Relaxed surfaces of TaV2C2 (R-3m)

Miller indices refer to the conventional cell with roughly a = 3.0 Å, c = 21.1 Å. A slab's termination, or an adsorbate's site, needn't be the most stable one. Unless it was free, the lattice is the bulk crystal's, which may come from another functional.

A (01-15) slab (8 C, 4 Ta and 8 V atoms), relaxed in r2SCAN:
20
Lattice="3.0199 0 0 1.51 8.2535 0 0 0 21.9956" pbc="T T F"
C 3.021 1.175 7.602
C 3.021 4.385 7.568
Ta 1.511 2.801 7.733
V 1.511 5.656 7.782
V 3.02 8.148 7.953
C 1.511 2.963 9.848
V 3.022 4.297 9.783
Ta 3.02 1.377 9.917
C 3.02 8.009 9.9
V 1.508 6.65 10.08
V 1.512 2.917 11.916
C 3.02 1.558 12.096
C 1.509 6.604 12.148
Ta 3.02 8.19 12.078
V 3.018 5.27 12.212
V 3.02 1.42 14.043
V 1.509 3.911 14.213
Ta 1.509 6.766 14.262
C 1.509 0.138 14.394
C 3.019 5.182 14.427

A (01-15) slab with O added as an adsorbate (16 C, 1 O, 8 Ta and 16 V atoms), relaxed in r2SCAN with the first 20 atoms held:
41
Lattice="6.0398 0 0 1.51 8.2535 0 0 0 21.9956" pbc="T T F"
C 3.021 4.385 6.318
C 6.041 4.385 6.318
C 3.021 1.175 6.352
C 6.04 1.175 6.352
Ta 1.511 2.801 6.483
Ta 4.531 2.801 6.483
V 1.511 5.656 6.532
V 4.531 5.656 6.532
V 3.02 8.148 6.703
V 6.04 8.148 6.703
V 3.022 4.297 8.533
V 6.042 4.297 8.533
C 1.511 2.963 8.598
C 4.53 2.963 8.598
C 3.02 8.009 8.65
C 6.04 8.009 8.65
Ta 3.02 1.377 8.667
Ta 6.04 1.377 8.667
V 1.508 6.65 8.83
V 4.528 6.65 8.83
V 1.52 2.926 10.676
V 4.512 2.921 10.674
C 6.039 1.569 10.837
Ta 3.02 8.2 10.82
Ta 6.04 8.198 10.824
C 3.018 1.559 10.854
C 1.506 6.6 10.89
C 4.532 6.602 10.897
V 3.021 5.266 10.959
V 6.041 5.263 10.971
V 6.042 1.413 12.763
V 3.017 1.406 12.853
Ta 1.49 6.764 12.99
Ta 4.545 6.772 13.001
C 1.506 0.13 13.116
C 4.531 0.145 13.131
V 1.573 3.916 13.053
V 4.455 3.92 13.057
C 3.019 5.29 13.09
C 6.036 5.176 13.22
O 3.02 2.878 13.923

A (01-15) slab with O added as an adsorbate (16 C, 1 O, 8 Ta and 16 V atoms), relaxed in r2SCAN with the first 20 atoms held:
41
Lattice="6.0398 0 0 1.51 8.2535 0 0 0 21.9956" pbc="T T F"
C 3.021 4.385 6.318
C 6.041 4.385 6.318
C 3.021 1.175 6.352
C 6.04 1.175 6.352
Ta 1.511 2.801 6.483
Ta 4.531 2.801 6.483
V 1.511 5.656 6.532
V 4.531 5.656 6.532
V 3.02 8.148 6.703
V 6.04 8.148 6.703
V 3.022 4.297 8.533
V 6.042 4.297 8.533
C 1.511 2.963 8.598
C 4.53 2.963 8.598
C 3.02 8.009 8.65
C 6.04 8.009 8.65
Ta 3.02 1.377 8.667
Ta 6.04 1.377 8.667
V 1.508 6.65 8.83
V 4.528 6.65 8.83
V 1.502 2.913 10.667
V 4.525 2.911 10.654
Ta 3.019 8.196 10.828
Ta 6.041 8.206 10.836
C 3.017 1.566 10.867
C 6.042 1.566 10.871
V 3.032 5.272 10.948
V 6.042 5.271 10.946
C 1.51 6.609 10.895
C 4.533 6.616 10.895
V 2.949 1.437 12.845
V 6.113 1.433 12.849
V 4.529 3.955 12.871
Ta 1.503 6.769 12.998
Ta 4.544 6.785 12.999
C 1.511 0.028 13.095
C 4.53 0.181 13.141
V 1.515 3.93 13.06
C 3.022 5.209 13.152
C 6.043 5.199 13.166
O 1.514 2.389 13.94
